Relaxed structures: Sr3Bi2S4Te2

In Sr3Bi2S4Te2, every S atom was replaced by O or Se. Each began in the structure of Sr3Bi2S4Te2, and the atoms and the lattice relaxed within its symmetry.

Sr3Bi2S4Te2 (R-3m), relaxed in rVV10 (our DFT code):
{"group": "R-3m", "cell": {"a": 4.31, "c": 61.83}, "sites": [["Bi", "6c", 0, 0, 0.4464], ["S", "6c", 0, 0, 0.0835], ["S", "6c", 0, 0, 0.3614], ["Sr", "3a", 0, 0, 0], ["Sr", "6c", 0, 0, 0.2772], ["Te", "6c", 0, 0, 0.191]]}

Sr3Bi2S4Te2 (R-3m), relaxed in optB88-vdW (VASP):
{"group": "R-3m", "cell": {"a": 4.285, "c": 61.809}, "sites": [["Bi", "6c", 0, 0, 0.446], ["S", "6c", 0, 0, 0.0834], ["S", "6c", 0, 0, 0.3614], ["Sr", "3a", 0, 0, 0], ["Sr", "6c", 0, 0, 0.2773], ["Te", "6c", 0, 0, 0.1916]]}

Sr3Bi2S4Te2 (R-3m), relaxed in r2SCAN+D4 (our DFT code):
{"group": "R-3m", "cell": {"a": 4.266, "c": 62.141}, "sites": [["Bi", "6c", 0, 0, 0.4455], ["S", "6c", 0, 0, 0.0832], ["S", "6c", 0, 0, 0.3613], ["Sr", "3a", 0, 0, 0], ["Sr", "6c", 0, 0, 0.2774], ["Te", "6c", 0, 0, 0.1928]]}

Sr3Bi2S4Te2 (R-3m), relaxed in HSE06+D3(BJ) (our DFT code):
{"group": "R-3m", "cell": {"a": 4.2, "c": 60.164}, "sites": [["Bi", "6c", 0, 0, 0.4475], ["S", "6c", 0, 0, 0.0849], ["S", "6c", 0, 0, 0.3618], ["Sr", "3a", 0, 0, 0], ["Sr", "6c", 0, 0, 0.2763], ["Te", "6c", 0, 0, 0.19]]}

Sr3Bi2O4Te2 (R-3m), relaxed in r2SCAN+D4 (our DFT code):
{"group": "R-3m", "cell": {"a": 3.843, "c": 56.454}, "sites": [["Bi", "6c", 0, 0, 0.4346], ["O", "6c", 0, 0, 0.0747], ["O", "6c", 0, 0, 0.3586], ["Sr", "3a", 0, 0, 0], ["Sr", "6c", 0, 0, 0.2827], ["Te", "6c", 0, 0, 0.1975]]}

Sr3Bi2O4Te2 (R-3m), relaxed in HSE06+D3(BJ) (our DFT code):
{"group": "R-3m", "cell": {"a": 3.785, "c": 54.692}, "sites": [["Bi", "6c", 0, 0, 0.4368], ["O", "6c", 0, 0, 0.0765], ["O", "6c", 0, 0, 0.3591], ["Sr", "3a", 0, 0, 0], ["Sr", "6c", 0, 0, 0.2816], ["Te", "6c", 0, 0, 0.1944]]}

Sr3Bi2Se4Te2 (R-3m), relaxed in rVV10 (our DFT code):
{"group": "R-3m", "cell": {"a": 4.431, "c": 63.284}, "sites": [["Bi", "6c", 0, 0, 0.4494], ["Se", "6c", 0, 0, 0.086], ["Se", "6c", 0, 0, 0.3621], ["Sr", "3a", 0, 0, 0], ["Sr", "6c", 0, 0, 0.2757], ["Te", "6c", 0, 0, 0.1895]]}

Sr3Bi2Se4Te2 (R-3m), relaxed in optB88-vdW (VASP):
{"group": "R-3m", "cell": {"a": 4.402, "c": 63.24}, "sites": [["Bi", "6c", 0, 0, 0.449], ["Se", "6c", 0, 0, 0.0858], ["Se", "6c", 0, 0, 0.3621], ["Sr", "3a", 0, 0, 0], ["Sr", "6c", 0, 0, 0.2759], ["Te", "6c", 0, 0, 0.1901]]}

Sr3Bi2Se4Te2 (R-3m), relaxed in r2SCAN+D4 (our DFT code):
{"group": "R-3m", "cell": {"a": 4.377, "c": 63.59}, "sites": [["Bi", "6c", 0, 0, 0.4483], ["Se", "6c", 0, 0, 0.0855], ["Se", "6c", 0, 0, 0.362], ["Sr", "3a", 0, 0, 0], ["Sr", "6c", 0, 0, 0.2761], ["Te", "6c", 0, 0, 0.1915]]}

Sr3Bi2Se4Te2 (R-3m), relaxed in HSE06+D3(BJ) (our DFT code):
{"group": "R-3m", "cell": {"a": 4.305, "c": 61.622}, "sites": [["Bi", "6c", 0, 0, 0.4503], ["Se", "6c", 0, 0, 0.0871], ["Se", "6c", 0, 0, 0.3625], ["Sr", "3a", 0, 0, 0], ["Sr", "6c", 0, 0, 0.2751], ["Te", "6c", 0, 0, 0.1887]]}

Sr3Bi2Se4Te2 (R-3m), held on the lattice of Sr3Bi2S4Te2, relaxed in r2SCAN+D3(BJ) (our DFT code):
{"group": "R-3m", "cell": {"a": 4.258, "c": 61.823}, "sites": [["Bi", "6c", 0, 0, 0.45], ["Se", "6c", 0, 0, 0.0867], ["Se", "6c", 0, 0, 0.3623], ["Sr", "3a", 0, 0, 0], ["Sr", "6c", 0, 0, 0.2754], ["Te", "6c", 0, 0, 0.1886]]}

Sr3Bi2Se4Te2 (R-3m), held on the lattice of Sr3Bi2S4Te2, relaxed in rVV10 (our DFT code):
{"group": "R-3m", "cell": {"a": 4.31, "c": 61.83}, "sites": [["Bi", "6c", 0, 0, 0.4503], ["Se", "6c", 0, 0, 0.0865], ["Se", "6c", 0, 0, 0.3623], ["Sr", "3a", 0, 0, 0], ["Sr", "6c", 0, 0, 0.2754], ["Te", "6c", 0, 0, 0.1877]]}

Sr3Bi2Se4Te2 (R-3m), held on the lattice of Sr3Bi2S4Te2, relaxed in r2SCAN+D4 (our DFT code):
{"group": "R-3m", "cell": {"a": 4.267, "c": 62.126}, "sites": [["Bi", "6c", 0, 0, 0.4499], ["Se", "6c", 0, 0, 0.0866], ["Se", "6c", 0, 0, 0.3623], ["Sr", "3a", 0, 0, 0], ["Sr", "6c", 0, 0, 0.2754], ["Te", "6c", 0, 0, 0.1888]]}

Sr3Bi2Se4Te2 (R-3m), held on the lattice of Sr3Bi2S4Te2, relaxed in HSE06+D3(BJ) (our DFT code):
{"group": "R-3m", "cell": {"a": 4.2, "c": 60.183}, "sites": [["Bi", "6c", 0, 0, 0.451], ["Se", "6c", 0, 0, 0.0875], ["Se", "6c", 0, 0, 0.3626], ["Sr", "3a", 0, 0, 0], ["Sr", "6c", 0, 0, 0.2748], ["Te", "6c", 0, 0, 0.1871]]}
